Relaxed structures: Pnma CaMnO3(010) on Cm AlGa3N4(010) [wurtzite (11-20)]

2 cells of CaMnO3(010) on 1 of AlGa3N4(010), with [100] along [001]; the film is strained by +3.7% and −2.0% in the plane and −0.4% along its normal. The learned potential PET-MAD placed the film on the substrate, for up to three pairs of terminations. DFT then relaxed up to 6 Å on each side of the interface, with the rest of the substrate held and the rest of the film rigid, and the same atoms of each slab alone.

The interface (12 Al, 24 Ca, 36 Ga, 24 Mn, 48 N and 72 O atoms), relaxed in r2SCAN+rVV10:
216
Lattice="5.4754 0 0 0.0009 10.2742 0 0 0 53.76" pbc="T T F"
N 0.877 0.645 7.146
N 0.904 5.853 7.188
N 2.712 8.364 7.202
N 2.756 3.216 7.254
Ga 1.083 2.449 7.411
Ga 2.538 5.029 7.396
Al 1.093 7.612 7.429
Ga 2.558 10.172 7.398
Ga 5.45 0.002 8.715
Al 3.665 2.589 8.747
Ga 5.462 5.155 8.715
Ga 3.67 7.72 8.726
N 3.646 0.691 8.755
N 5.436 3.203 8.765
N 3.65 5.781 8.757
N 0.036 8.324 8.78
N 0.9 0.633 10.335
N 0.909 5.814 10.34
N 2.714 8.336 10.348
Ga 2.737 0.014 10.372
Ga 0.919 2.582 10.373
N 2.783 3.173 10.354
Ga 2.731 5.136 10.366
Al 0.922 7.716 10.372
N 3.658 0.689 11.929
Al 3.653 2.587 11.929
N 5.441 3.205 11.929
Ga 0.01 5.158 11.929
N 3.652 5.774 11.929
Ga 3.652 7.718 11.929
N 0.042 8.312 11.929
Ga 0.001 10.273 11.929
Ga 2.747 0.021 13.51
N 0.914 0.637 13.51
Ga 0.914 2.581 13.51
N 2.779 3.175 13.51
Ga 2.738 5.136 13.51
N 0.921 5.827 13.51
Al 0.916 7.724 13.51
N 2.704 8.342 13.51
N 3.658 0.689 15.09
Al 3.653 2.587 15.09
N 5.441 3.205 15.09
Ga 0.01 5.158 15.09
N 3.652 5.774 15.09
Ga 3.652 7.718 15.09
N 0.042 8.312 15.09
Ga 0.001 10.273 15.09
Ga 2.747 0.021 16.671
N 0.914 0.637 16.671
Ga 0.914 2.581 16.671
N 2.779 3.175 16.671
Ga 2.738 5.136 16.671
N 0.921 5.827 16.671
Al 0.916 7.724 16.671
N 2.704 8.342 16.671
N 3.658 0.689 18.252
Al 3.653 2.587 18.252
N 5.441 3.205 18.252
Ga 0.01 5.158 18.252
N 3.652 5.774 18.252
Ga 3.652 7.718 18.252
N 0.042 8.312 18.252
Ga 0.001 10.273 18.252
Ga 2.748 0.016 19.827
N 0.917 0.632 19.825
Ga 0.918 2.574 19.823
N 2.78 3.168 19.847
Ga 2.74 5.126 19.829
N 0.926 5.817 19.825
Al 0.922 7.716 19.818
N 2.711 8.337 19.841
N 3.662 0.68 21.401
Al 3.658 2.581 21.449
N 5.445 3.193 21.392
Ga 0.004 5.135 21.387
N 3.653 5.764 21.407
Ga 3.661 7.705 21.427
N 0.038 8.303 21.382
Ga 5.473 10.258 21.392
Al 0.933 7.683 22.935
Ga 2.74 0.009 22.967
N 0.931 0.625 22.958
Ga 0.939 2.547 22.954
N 2.766 3.178 23.039
Ga 2.727 5.111 22.979
N 0.935 5.805 22.956
N 2.686 8.349 23.002
N 5.368 3.161 24.394
N 5.448 8.272 24.385
N 3.705 0.723 24.451
Ga 0.012 5.125 24.489
N 3.678 5.846 24.469
Ga 0.025 10.243 24.503
Ga 3.561 7.795 24.635
Al 3.535 2.645 24.741
O 2.079 2.149 25.987
O 1.275 4.748 25.953
O 1.28 9.887 25.971
Mn 3.098 0.415 26.224
Mn 0.39 3.033 26.211
O 3.963 3.924 26.194
O 2.037 7.261 26.151
Mn 0.379 8.147 26.244
O 3.976 9.068 26.203
Mn 3.097 5.561 26.253
O 4.667 1.53 26.618
O 4.68 6.641 26.662
O 2.875 0.213 28.14
O 0.423 3.282 28.133
O 2.882 5.309 28.15
O 0.377 8.453 28.143
Ca 0.543 0.48 28.203
Ca 3.313 2.926 28.186
Ca 0.556 5.6 28.214
Ca 3.306 8.081 28.188
O 4.638 1.518 29.726
O 4.635 6.654 29.724
O 1.912 1.962 29.781
O 1.901 7.092 29.761
Mn 3.039 0.452 29.99
Mn 0.338 3.008 29.987
Mn 3.042 5.585 29.99
Mn 0.328 8.148 29.988
O 4.21 4.08 30.187
O 4.203 9.219 30.196
O 1.468 4.523 30.282
O 1.468 9.661 30.276
Ca 0.065 0.392 31.836
O 3.127 0.802 31.835
O 0.382 2.661 31.835
Ca 2.794 3.082 31.834
Ca 0.065 5.529 31.836
O 3.127 5.939 31.835
O 0.383 7.798 31.835
Ca 2.794 8.219 31.834
O 4.212 4.098 33.409
O 1.46 4.489 33.409
O 4.213 9.235 33.409
O 1.461 9.627 33.409
Mn 3.041 0.434 33.681
Mn 0.305 3.001 33.681
Mn 3.041 5.572 33.681
Mn 0.305 8.138 33.681
O 4.622 1.514 33.954
O 1.871 1.907 33.953
O 4.623 6.651 33.954
O 1.871 7.044 33.953
O 2.956 0.067 35.526
Ca 0.541 0.473 35.527
Ca 3.292 2.923 35.527
O 0.225 3.342 35.526
O 2.956 5.204 35.526
Ca 0.541 5.611 35.527
Ca 3.292 8.06 35.527
O 0.226 8.479 35.526
O 4.622 1.516 37.099
O 1.87 1.907 37.099
O 4.622 6.653 37.099
O 1.871 7.044 37.099
Mn 3.041 0.435 37.373
Mn 0.305 3.002 37.372
Mn 3.042 5.572 37.373
Mn 0.305 8.139 37.372
O 4.213 4.098 37.645
O 1.462 4.489 37.645
O 4.213 9.236 37.645
O 1.462 9.626 37.645
Ca 0.065 0.392 39.219
O 3.127 0.802 39.218
O 0.382 2.661 39.218
Ca 2.794 3.082 39.217
Ca 0.065 5.529 39.219
O 3.127 5.939 39.218
O 0.383 7.798 39.218
Ca 2.794 8.219 39.217
O 4.212 4.098 40.792
O 1.46 4.489 40.791
O 4.213 9.235 40.792
O 1.461 9.627 40.791
Mn 3.041 0.434 41.063
Mn 0.305 3.001 41.064
Mn 3.041 5.572 41.063
Mn 0.305 8.138 41.064
O 4.622 1.514 41.337
O 1.871 1.907 41.336
O 4.623 6.651 41.337
O 1.871 7.044 41.336
O 2.954 0.09 42.916
Ca 0.556 0.488 42.905
Ca 3.297 2.941 42.904
O 0.218 3.342 42.917
O 2.955 5.228 42.916
Ca 0.557 5.625 42.905
Ca 3.298 8.078 42.904
O 0.218 8.479 42.917
O 4.64 1.496 44.519
O 1.903 1.938 44.517
O 4.641 6.633 44.519
O 1.903 7.075 44.517
Mn 3.03 0.427 44.795
Mn 0.293 3.006 44.794
Mn 3.03 5.564 44.795
Mn 0.293 8.143 44.794
O 4.177 4.062 44.997
O 1.441 4.507 44.997
O 4.177 9.199 44.997
O 1.441 9.644 44.997
Ca 0.029 0.454 46.474
Ca 2.767 2.978 46.474
Ca 0.029 5.591 46.474
Ca 2.767 8.116 46.474
O 3.114 0.666 46.635
O 0.376 2.766 46.632
O 3.114 5.803 46.635
O 0.377 7.903 46.632

The strained slab of Pnma CaMnO3(010) alone (24 Ca, 24 Mn and 72 O atoms), relaxed in r2SCAN+rVV10:
120
Lattice="5.4754 0 0 0.0009 10.2742 0 0 0 34.56" pbc="T T F"
O 4.284 4.111 7.047
O 1.547 4.478 7.047
O 4.286 9.248 7.047
O 1.547 9.616 7.047
Mn 3.236 0.343 7.392
Mn 0.498 3.11 7.392
Mn 3.236 5.481 7.392
Mn 0.499 8.246 7.392
O 4.571 1.552 7.521
O 1.833 1.901 7.521
O 4.571 6.689 7.521
O 1.834 7.038 7.521
Ca 0.615 0.552 9.012
Ca 3.352 2.901 9.013
Ca 0.616 5.689 9.013
Ca 3.352 8.038 9.013
O 2.994 0.057 9.138
O 0.257 3.396 9.139
O 2.995 5.194 9.138
O 0.258 8.533 9.139
O 4.683 1.502 10.676
O 1.945 1.95 10.679
O 4.684 6.639 10.676
O 1.946 7.087 10.679
Mn 3.102 0.443 10.98
Mn 0.362 3.01 10.98
Mn 3.102 5.58 10.98
Mn 0.362 8.147 10.98
O 4.257 4.075 11.249
O 4.258 9.212 11.249
O 1.521 4.513 11.251
O 1.521 9.65 11.251
Ca 0.11 0.385 12.798
O 3.172 0.795 12.797
O 0.427 2.654 12.797
Ca 2.839 3.076 12.797
Ca 0.111 5.522 12.798
O 3.173 5.933 12.797
O 0.428 7.792 12.797
Ca 2.84 8.213 12.797
O 4.258 4.092 14.371
O 1.506 4.483 14.371
O 4.258 9.229 14.371
O 1.506 9.62 14.371
Mn 3.086 0.428 14.643
Mn 0.35 2.995 14.643
Mn 3.087 5.565 14.643
Mn 0.351 8.132 14.643
O 4.668 1.508 14.917
O 1.916 1.901 14.916
O 4.668 6.645 14.917
O 1.916 7.038 14.916
O 3.001 0.06 16.488
Ca 0.586 0.467 16.489
Ca 3.337 2.917 16.489
O 0.27 3.336 16.489
O 3.002 5.197 16.488
Ca 0.587 5.604 16.489
Ca 3.337 8.054 16.489
O 0.271 8.473 16.489
O 4.667 1.51 18.062
O 1.916 1.9 18.061
O 4.668 6.647 18.062
O 1.916 7.037 18.061
Mn 3.086 0.428 18.335
Mn 0.35 2.995 18.334
Mn 3.087 5.565 18.335
Mn 0.351 8.132 18.334
O 4.258 4.092 18.607
O 1.507 4.482 18.608
O 4.259 9.229 18.607
O 1.508 9.62 18.608
Ca 0.11 0.385 20.181
O 3.172 0.795 20.18
O 0.427 2.654 20.18
Ca 2.839 3.076 20.179
Ca 0.111 5.522 20.181
O 3.173 5.933 20.18
O 0.428 7.792 20.18
Ca 2.84 8.213 20.179
O 4.258 4.092 21.754
O 1.506 4.483 21.754
O 4.258 9.229 21.754
O 1.506 9.62 21.754
Mn 3.086 0.428 22.026
Mn 0.35 2.995 22.026
Mn 3.087 5.565 22.026
Mn 0.351 8.132 22.026
O 4.668 1.508 22.299
O 1.916 1.901 22.298
O 4.668 6.645 22.299
O 1.916 7.038 22.298
O 3 0.084 23.878
Ca 0.602 0.482 23.867
Ca 3.343 2.934 23.866
O 0.263 3.335 23.879
O 3 5.221 23.878
Ca 0.602 5.619 23.867
Ca 3.343 8.072 23.866
O 0.264 8.472 23.879
O 4.685 1.49 25.481
O 1.948 1.931 25.479
O 4.686 6.627 25.481
O 1.948 7.068 25.479
Mn 3.075 0.42 25.757
Mn 0.338 3 25.756
Mn 3.076 5.558 25.757
Mn 0.339 8.137 25.756
O 4.222 4.055 25.959
O 1.486 4.5 25.959
O 4.222 9.193 25.959
O 1.487 9.638 25.959
Ca 0.074 0.447 27.437
Ca 2.812 2.972 27.436
Ca 0.075 5.584 27.437
Ca 2.813 8.109 27.436
O 3.159 0.659 27.597
O 0.422 2.76 27.594
O 3.16 5.796 27.597
O 0.422 7.897 27.594

The interface (12 Al, 24 Ca, 36 Ga, 24 Mn, 48 N and 72 O atoms), relaxed in r2SCAN+rVV10:
216
Lattice="5.4754 0 0 0.0009 10.2742 0 0 0 53.76" pbc="T T F"
N 0.877 0.645 6.947
N 0.904 5.853 6.989
N 2.712 8.364 7.003
N 2.756 3.216 7.055
Ga 1.083 2.449 7.211
Ga 2.538 5.029 7.196
Al 1.093 7.612 7.23
Ga 2.558 10.172 7.199
Ga 5.45 0.002 8.515
Al 3.665 2.589 8.548
Ga 5.462 5.155 8.516
Ga 3.67 7.72 8.527
N 3.646 0.691 8.556
N 5.436 3.203 8.566
N 3.65 5.781 8.557
N 0.036 8.324 8.58
N 0.9 0.633 10.136
N 0.909 5.814 10.141
N 2.714 8.336 10.149
Ga 2.737 0.014 10.173
Ga 0.919 2.582 10.173
N 2.783 3.173 10.154
Ga 2.731 5.136 10.167
Al 0.922 7.716 10.173
N 3.658 0.689 11.729
Al 3.653 2.587 11.729
N 5.441 3.205 11.729
Ga 0.01 5.158 11.729
N 3.652 5.774 11.729
Ga 3.652 7.718 11.729
N 0.042 8.312 11.729
Ga 0.001 10.273 11.729
Ga 2.747 0.021 13.31
N 0.914 0.637 13.31
Ga 0.914 2.581 13.31
N 2.779 3.175 13.31
Ga 2.738 5.136 13.31
N 0.921 5.827 13.31
Al 0.916 7.724 13.31
N 2.704 8.342 13.31
N 3.658 0.689 14.891
Al 3.653 2.587 14.891
N 5.441 3.205 14.891
Ga 0.01 5.158 14.891
N 3.652 5.774 14.891
Ga 3.652 7.718 14.891
N 0.042 8.312 14.891
Ga 0.001 10.273 14.891
Ga 2.747 0.021 16.472
N 0.914 0.637 16.472
Ga 0.914 2.581 16.472
N 2.779 3.175 16.472
Ga 2.738 5.136 16.472
N 0.921 5.827 16.472
Al 0.916 7.724 16.472
N 2.704 8.342 16.472
N 3.658 0.689 18.052
Al 3.653 2.587 18.052
N 5.441 3.205 18.052
Ga 0.01 5.158 18.052
N 3.652 5.774 18.052
Ga 3.652 7.718 18.052
N 0.042 8.312 18.052
Ga 0.001 10.273 18.052
Ga 2.747 0.02 19.629
N 0.915 0.638 19.63
Ga 0.912 2.581 19.634
N 2.773 3.176 19.631
Ga 2.737 5.132 19.63
N 0.922 5.822 19.632
Al 0.918 7.722 19.627
N 2.705 8.344 19.628
Ga 0.003 0.001 21.217
N 3.663 0.686 21.187
Al 3.65 2.587 21.219
N 5.439 3.209 21.195
Ga 0.009 5.157 21.218
N 3.653 5.777 21.191
Ga 3.652 7.719 21.209
N 0.036 8.316 21.185
Ga 2.758 0.027 22.787
N 0.937 0.654 22.798
Ga 0.901 2.593 22.802
N 2.756 3.181 22.803
Ga 2.744 5.13 22.788
N 0.939 5.834 22.805
Al 0.906 7.733 22.783
N 2.684 8.353 22.793
N 3.692 0.706 24.275
Al 3.687 2.551 24.342
N 5.409 3.231 24.301
Ga 5.442 5.118 24.317
N 3.679 5.786 24.287
Ga 3.703 7.671 24.282
N 5.466 8.365 24.255
Ga 5.428 10.257 24.309
O 0.652 0.437 26.126
O 3.056 2.769 26.084
O 0.653 5.604 26.132
O 3.036 7.904 26.15
Ca 2.988 0.267 26.397
Ca 0.576 2.777 26.433
Ca 2.992 5.437 26.418
Ca 0.554 7.931 26.427
O 4.45 4.294 27.771
O 4.442 9.438 27.788
Mn 0.477 0.262 28.033
Mn 3.243 2.887 28.021
O 1.708 4.007 27.962
Mn 0.48 5.405 28.036
Mn 3.235 8.022 28.037
O 1.692 9.138 27.984
O 4.75 1.741 28.174
O 4.744 6.872 28.191
O 2.006 1.436 28.258
O 1.998 6.573 28.294
Ca 3.447 0.359 29.896
Ca 0.72 2.797 29.905
O 3.197 3.17 29.888
O 0.357 5.11 29.9
Ca 3.448 5.491 29.903
Ca 0.715 7.944 29.913
O 3.197 8.316 29.906
O 0.36 10.266 29.899
O 2.049 1.378 31.461
O 4.773 1.769 31.462
O 2.05 6.516 31.461
O 4.773 6.907 31.462
Mn 0.468 0.296 31.733
Mn 3.205 2.866 31.734
Mn 0.469 5.433 31.733
Mn 3.205 8.004 31.734
O 1.639 3.961 32.006
O 4.363 4.353 32.007
O 1.639 9.098 32.006
O 4.363 9.491 32.007
Ca 2.968 0.257 33.579
O 0.553 0.664 33.579
O 3.284 2.526 33.579
Ca 0.218 2.944 33.579
Ca 2.969 5.394 33.579
O 0.553 5.801 33.579
O 3.285 7.663 33.579
Ca 0.218 8.082 33.579
O 1.639 3.961 35.152
O 4.363 4.352 35.152
O 1.64 9.098 35.152
O 4.364 9.489 35.152
Mn 0.468 0.296 35.425
Mn 3.205 2.866 35.425
Mn 0.469 5.433 35.425
Mn 3.205 8.003 35.425
O 2.048 1.379 35.698
O 4.772 1.769 35.697
O 2.048 6.516 35.698
O 4.772 6.907 35.697
Ca 3.444 0.339 37.271
Ca 0.716 2.786 37.27
O 3.128 3.207 37.271
O 0.383 5.066 37.271
Ca 3.445 5.476 37.271
Ca 0.716 7.923 37.27
O 3.128 8.344 37.271
O 0.383 10.203 37.271
O 2.049 1.378 38.844
O 4.773 1.769 38.844
O 2.05 6.516 38.844
O 4.773 6.907 38.844
Mn 0.468 0.296 39.116
Mn 3.205 2.866 39.116
Mn 0.469 5.433 39.116
Mn 3.205 8.004 39.116
O 1.639 3.961 39.389
O 4.363 4.353 39.39
O 1.639 9.098 39.389
O 4.363 9.491 39.39
Ca 2.968 0.257 40.962
O 0.553 0.664 40.962
O 3.284 2.526 40.962
Ca 0.218 2.944 40.962
Ca 2.969 5.394 40.962
O 0.553 5.801 40.962
O 3.285 7.663 40.962
Ca 0.218 8.082 40.962
O 1.629 3.966 42.548
O 4.367 4.36 42.548
O 1.629 9.103 42.548
O 4.367 9.497 42.548
Mn 0.463 0.313 42.81
Mn 3.197 2.878 42.811
Mn 0.463 5.45 42.81
Mn 3.198 8.015 42.811
O 2.044 1.397 43.093
O 4.782 1.794 43.09
O 2.045 6.534 43.093
O 4.783 6.931 43.09
O 3.148 3.217 44.658
O 0.408 5.112 44.658
O 3.148 8.355 44.658
O 0.408 10.249 44.658
Ca 3.421 0.391 44.753
Ca 0.68 2.803 44.752
Ca 3.422 5.528 44.753
Ca 0.681 7.94 44.752
O 2.059 1.494 46.358
O 4.795 1.697 46.358
O 2.06 6.631 46.358
O 4.795 6.834 46.358
Mn 0.467 0.244 46.481
Mn 3.203 2.952 46.481
Mn 0.468 5.381 46.481
Mn 3.204 8.089 46.481
O 1.565 3.99 46.79
O 4.304 4.34 46.791
O 1.566 9.127 46.79
O 4.305 9.477 46.791

The strained slab of Pnma CaMnO3(010) alone (24 Ca, 24 Mn and 72 O atoms), relaxed in r2SCAN+rVV10:
120
Lattice="5.4754 0 0 0.0009 10.2742 0 0 0 34.56" pbc="T T F"
O 0.547 0.534 6.975
O 3.285 2.624 6.975
O 0.548 5.671 6.975
O 3.286 7.761 6.975
Ca 2.921 0.32 7.175
Ca 0.183 2.839 7.175
Ca 2.921 5.457 7.175
Ca 0.184 7.975 7.175
O 1.604 3.911 8.595
O 4.342 4.384 8.594
O 1.604 9.048 8.595
O 4.342 9.521 8.594
Mn 0.459 0.29 8.814
Mn 3.197 2.868 8.815
Mn 0.46 5.427 8.815
Mn 3.198 8.005 8.814
O 2.071 1.346 9.077
O 4.809 1.812 9.077
O 2.071 6.483 9.077
O 4.81 6.95 9.077
Ca 3.483 0.355 10.723
Ca 0.745 2.801 10.724
O 3.129 3.198 10.7
O 0.392 5.097 10.7
Ca 3.484 5.492 10.723
Ca 0.746 7.939 10.724
O 3.13 8.335 10.7
O 0.393 10.234 10.7
O 2.054 1.379 12.264
O 4.777 1.77 12.265
O 2.054 6.516 12.264
O 4.778 6.907 12.265
Mn 0.473 0.296 12.537
Mn 3.209 2.867 12.537
Mn 0.473 5.434 12.537
Mn 3.21 8.004 12.537
O 1.643 3.961 12.809
O 4.367 4.354 12.81
O 1.644 9.098 12.809
O 4.368 9.491 12.81
Ca 2.973 0.257 14.383
O 0.558 0.664 14.382
O 3.289 2.526 14.382
Ca 0.222 2.945 14.383
Ca 2.973 5.394 14.383
O 0.558 5.801 14.382
O 3.289 7.663 14.382
Ca 0.223 8.082 14.383
O 1.644 3.962 15.955
O 4.368 4.352 15.955
O 1.644 9.099 15.955
O 4.368 9.489 15.955
Mn 0.472 0.296 16.229
Mn 3.209 2.866 16.228
Mn 0.473 5.433 16.229
Mn 3.21 8.004 16.228
O 2.052 1.379 16.501
O 4.776 1.77 16.501
O 2.053 6.516 16.501
O 4.777 6.907 16.501
Ca 3.449 0.339 18.075
Ca 0.72 2.786 18.073
O 3.132 3.207 18.074
O 0.387 5.066 18.074
Ca 3.449 5.476 18.075
Ca 0.721 7.923 18.073
O 3.132 8.344 18.074
O 0.388 10.203 18.074
O 2.054 1.379 19.647
O 4.777 1.77 19.648
O 2.054 6.516 19.647
O 4.778 6.907 19.648
Mn 0.473 0.296 19.919
Mn 3.209 2.867 19.92
Mn 0.473 5.434 19.919
Mn 3.21 8.004 19.92
O 1.643 3.961 20.192
O 4.367 4.354 20.193
O 1.644 9.098 20.192
O 4.368 9.491 20.193
Ca 2.973 0.257 21.765
O 0.558 0.664 21.765
O 3.289 2.526 21.765
Ca 0.222 2.945 21.765
Ca 2.973 5.394 21.765
O 0.558 5.801 21.765
O 3.289 7.663 21.765
Ca 0.223 8.082 21.765
O 1.633 3.966 23.352
O 4.371 4.36 23.351
O 1.633 9.103 23.352
O 4.372 9.497 23.351
Mn 0.467 0.313 23.614
Mn 3.202 2.878 23.614
Mn 0.468 5.45 23.614
Mn 3.202 8.016 23.614
O 2.049 1.398 23.896
O 4.787 1.794 23.894
O 2.049 6.535 23.896
O 4.787 6.931 23.894
O 3.152 3.218 25.461
O 0.413 5.112 25.462
O 3.153 8.355 25.461
O 0.413 10.249 25.462
Ca 3.426 0.391 25.556
Ca 0.685 2.803 25.555
Ca 3.426 5.529 25.556
Ca 0.685 7.94 25.555
O 2.064 1.494 27.161
O 4.799 1.697 27.162
O 2.064 6.631 27.161
O 4.8 6.835 27.162
Mn 0.472 0.244 27.285
Mn 3.208 2.952 27.285
Mn 0.472 5.381 27.285
Mn 3.208 8.089 27.285
O 1.57 3.99 27.594
O 4.309 4.34 27.594
O 1.57 9.127 27.594
O 4.309 9.477 27.594
